Relaxed structures: F-43m ZnTe(110) on Pnma Ca2Si(100)

5 cells of ZnTe(110) on 3 of Ca2Si(100), with [1-11] along [011]; the film is strained by +2.4% and −3.2% in the plane and +0.2% along its normal. The learned potential PET-MAD placed the film on the substrate, for up to three pairs of terminations. DFT then relaxed up to 6 Å on each side of the interface, with the rest of the substrate held and the rest of the film rigid, and the same atoms of each slab alone.

The interface (72 Ca, 36 Si, 45 Te and 45 Zn atoms), relaxed in r2SCAN+rVV10:
198
Lattice="4.809 8.9982 0 -9.618 8.9982 0 0 0 56" pbc="T T F"
Ca -3.609 7.293 7.606
Ca 1.2 7.293 7.606
Ca -3.609 16.292 7.606
Ca -3.614 3.648 8.079
Ca 1.195 3.648 8.079
Ca -3.614 12.646 8.079
Si -1.204 5.552 8.722
Si -6.013 14.55 8.722
Si -1.204 14.55 8.722
Si -8.417 9.948 9.137
Si -3.608 9.948 9.137
Si 1.201 9.948 9.137
Ca -6.011 8.471 9.775
Ca -1.202 8.471 9.775
Ca 3.607 8.471 9.775
Ca -1.2 2.896 10.661
Ca -6.009 11.894 10.661
Ca -1.2 11.894 10.661
Ca -3.603 6.114 11.023
Ca 1.206 6.114 11.023
Ca -3.603 15.112 11.023
Ca -8.416 9.675 12.101
Ca -3.607 9.675 12.101
Ca 1.202 9.675 12.101
Si -3.607 3.563 12.808
Si 1.202 3.563 12.808
Si -6.011 8.062 12.761
Si -1.202 8.062 12.761
Si 3.607 8.062 12.761
Si -3.607 12.561 12.808
Ca -1.202 5.175 13.51
Ca -6.011 14.174 13.51
Ca -1.202 14.174 13.51
Ca -1.202 1.607 14.536
Ca -6.011 10.605 14.536
Ca -1.202 10.605 14.536
Ca -3.607 7.391 14.827
Ca 1.202 7.391 14.827
Ca -3.607 16.39 14.827
Ca -3.607 3.823 15.854
Ca 1.202 3.823 15.854
Ca -3.607 12.821 15.854
Si -1.202 5.436 16.556
Si -8.416 9.935 16.603
Si -3.607 9.935 16.603
Si 1.202 9.935 16.603
Si -6.011 14.434 16.556
Si -1.202 14.434 16.556
Ca -6.011 8.322 17.305
Ca -1.202 8.322 17.305
Ca 3.607 8.322 17.305
Ca -1.202 2.892 18.331
Ca -6.011 11.89 18.331
Ca -1.202 11.89 18.331
Ca -3.607 6.106 18.622
Ca 1.202 6.106 18.622
Ca -3.607 15.104 18.622
Ca -8.416 9.675 19.649
Ca -3.607 9.675 19.649
Ca 1.202 9.675 19.649
Si -3.607 3.563 20.398
Si 1.202 3.563 20.398
Si -6.011 8.062 20.351
Si -1.202 8.062 20.351
Si 3.607 8.062 20.351
Si -3.607 12.561 20.398
Ca -1.202 5.175 21.1
Ca -6.011 14.174 21.1
Ca -1.202 14.174 21.1
Ca -1.202 1.607 22.126
Ca -6.011 10.605 22.126
Ca -1.202 10.605 22.126
Ca -3.607 7.391 22.417
Ca 1.202 7.391 22.417
Ca -3.607 16.39 22.417
Ca -3.607 3.823 23.444
Ca 1.202 3.823 23.444
Ca -3.607 12.821 23.444
Si -1.202 5.436 24.146
Si -6.011 14.434 24.146
Si -1.202 14.434 24.146
Si 1.235 9.911 24.187
Si -8.442 9.983 24.306
Si -3.654 9.963 24.288
Ca 3.641 8.321 24.742
Ca -1.223 8.356 24.794
Ca -6.066 8.374 24.872
Ca -1.107 2.829 25.807
Ca 1.171 6.216 25.995
Ca -1.28 11.676 25.965
Ca -6.075 11.964 26.047
Ca -3.655 6.239 26.109
Ca -3.586 15.048 26.246
Si -3.533 3.574 27.453
Ca 1.263 9.591 27.462
Si 3.584 7.48 27.571
Si -1.185 8.091 27.628
Si -6.103 7.655 27.694
Ca -8.526 9.468 27.688
Ca -3.703 9.505 27.667
Si 1.221 3.539 28.027
Si -3.763 12.677 28.099
Ca -1.237 5.286 28.307
Zn 2.236 5.647 28.663
Ca -1 13.922 28.879
Zn 3.503 8.5 29.705
Zn -3.34 3.526 29.781
Zn -5.933 8.412 29.858
Zn -2.794 11.602 29.909
Ca -6.151 11.716 29.914
Ca -4.366 15.04 30.02
Ca -0.966 8.324 30.535
Ca -0.131 2.702 30.835
Te -8.381 8.887 30.978
Te -1.798 5.16 31.222
Te 2.183 6.783 31.157
Te -0.537 11.65 31.242
Te -4.103 9.712 31.271
Te -3.871 13.745 33.006
Te -4.997 6.579 33.132
Te -7.618 12.04 33.14
Te 2.859 10.256 33.162
Zn -5.012 11.399 33.294
Zn -1.269 13.23 33.311
Zn 1.639 7.942 33.514
Te -0.957 8.316 33.541
Zn -8.996 9.799 33.504
Zn -2.467 6.171 33.583
Zn -4.546 14.953 35.312
Zn 1.183 4.276 35.402
Zn -5.59 7.763 35.363
Te -8.185 8.303 35.444
Zn 2.123 11.425 35.405
Te -1.437 4.699 35.477
Te 2.489 6.513 35.492
Zn -1.779 9.74 35.532
Te -4.374 10.105 35.454
Te -0.478 11.962 35.46
Zn -2.222 6.046 37.587
Te -4.825 6.537 37.586
Zn 1.625 7.846 37.587
Te -0.978 8.336 37.586
Zn -8.954 9.646 37.587
Te 2.869 10.136 37.586
Zn -5.107 11.445 37.587
Te -7.71 11.935 37.586
Zn -1.26 13.245 37.587
Te -3.863 13.735 37.586
Zn 1.144 4.247 39.742
Te -1.459 4.737 39.742
Te 2.388 6.537 39.742
Zn -5.588 7.846 39.742
Te -8.191 8.336 39.742
Zn -1.741 9.646 39.742
Te -4.344 10.136 39.742
Zn 2.106 11.445 39.742
Te -0.497 11.935 39.742
Zn -4.626 15.045 39.742
Zn -2.222 6.046 41.897
Te -4.825 6.537 41.897
Zn 1.625 7.846 41.897
Te -0.978 8.336 41.897
Zn -8.954 9.646 41.897
Te 2.869 10.136 41.897
Zn -5.107 11.445 41.897
Te -7.71 11.935 41.897
Zn -1.26 13.245 41.897
Te -3.863 13.735 41.897
Zn 1.136 4.256 44.021
Zn -5.597 7.855 44.021
Zn -1.75 9.655 44.021
Zn 2.097 11.454 44.021
Zn -4.635 15.054 44.021
Te -1.468 4.75 44.064
Te 2.379 6.55 44.064
Te -8.201 8.349 44.064
Te -4.353 10.149 44.064
Te -0.506 11.948 44.064
Te -4.828 6.527 46.167
Te -0.98 8.326 46.167
Te 2.867 10.126 46.167
Te -7.713 11.926 46.167
Te -3.866 13.726 46.167
Zn -2.218 6.028 46.279
Zn 1.629 7.828 46.279
Zn -8.95 9.627 46.279
Zn -5.103 11.427 46.279
Zn -1.256 13.227 46.279
Zn -2.941 2.855 47.799
Zn 0.906 4.655 47.799
Zn -5.826 8.254 47.799
Zn -1.979 10.053 47.799
Zn -4.864 15.452 47.799
Te -1.546 4.873 48.542
Te 2.301 6.673 48.542
Te -8.279 8.473 48.542
Te -4.431 10.272 48.542
Te -0.584 12.072 48.542

The strained slab of F-43m ZnTe(110) alone (45 Te and 45 Zn atoms), relaxed in r2SCAN+rVV10:
90
Lattice="4.809 8.9982 0 -9.618 8.9982 0 0 0 30.72" pbc="T T F"
Te -1.549 4.901 6.558
Te 2.3 6.702 6.56
Te -8.28 8.5 6.561
Te -4.435 10.299 6.56
Te -0.588 12.099 6.558
Zn -2.948 2.886 7.302
Zn 0.901 4.688 7.303
Zn -5.832 8.284 7.299
Zn -1.987 10.085 7.301
Zn -4.87 15.485 7.301
Zn -2.22 6.056 8.821
Zn 1.627 7.855 8.823
Zn -8.953 9.655 8.823
Zn -5.105 11.454 8.823
Zn -1.258 13.255 8.821
Te -4.833 6.557 8.933
Te -0.987 8.356 8.935
Te 2.86 10.154 8.935
Te -7.718 11.955 8.935
Te -3.871 13.754 8.935
Te -1.472 4.779 11.036
Te 2.376 6.578 11.037
Te -8.204 8.377 11.037
Te -4.357 10.177 11.037
Te -0.51 11.977 11.036
Zn 1.134 4.285 11.082
Zn -5.598 7.883 11.082
Zn -1.751 9.684 11.082
Zn 2.096 11.483 11.082
Zn -4.636 15.082 11.082
Zn -2.224 6.07 13.207
Te -4.828 6.561 13.207
Zn 1.623 7.87 13.207
Te -0.981 8.36 13.207
Zn -8.957 9.67 13.207
Te 2.867 10.16 13.207
Zn -5.11 11.469 13.207
Te -7.713 11.959 13.207
Zn -1.263 13.269 13.207
Te -3.866 13.759 13.207
Zn 1.142 4.271 15.363
Te -1.461 4.761 15.362
Te 2.386 6.561 15.362
Zn -5.591 7.87 15.363
Te -8.194 8.36 15.362
Zn -1.744 9.67 15.363
Te -4.347 10.16 15.362
Zn 2.104 11.469 15.363
Te -0.5 11.959 15.362
Zn -4.629 15.069 15.363
Zn -2.224 6.07 17.518
Te -4.828 6.561 17.517
Zn 1.623 7.87 17.518
Te -0.981 8.36 17.517
Zn -8.957 9.67 17.518
Te 2.867 10.16 17.517
Zn -5.11 11.469 17.518
Te -7.713 11.959 17.517
Zn -1.263 13.269 17.518
Te -3.866 13.759 17.517
Zn 1.133 4.28 19.641
Zn -5.6 7.879 19.641
Zn -1.752 9.679 19.641
Zn 2.095 11.478 19.641
Zn -4.638 15.078 19.641
Te -1.471 4.774 19.684
Te 2.376 6.574 19.684
Te -8.203 8.373 19.684
Te -4.356 10.173 19.684
Te -0.509 11.972 19.684
Te -4.83 6.551 21.787
Te -0.983 8.35 21.787
Te 2.864 10.15 21.787
Te -7.716 11.95 21.787
Te -3.869 13.749 21.787
Zn -2.22 6.052 21.899
Zn 1.627 7.852 21.899
Zn -8.953 9.651 21.899
Zn -5.106 11.451 21.899
Zn -1.259 13.251 21.899
Zn -2.943 2.879 23.42
Zn 0.904 4.678 23.42
Zn -5.829 8.278 23.42
Zn -1.982 10.077 23.42
Zn -4.867 15.476 23.42
Te -1.549 4.897 24.162
Te 2.298 6.697 24.162
Te -8.281 8.497 24.162
Te -4.434 10.296 24.162
Te -0.587 12.096 24.162
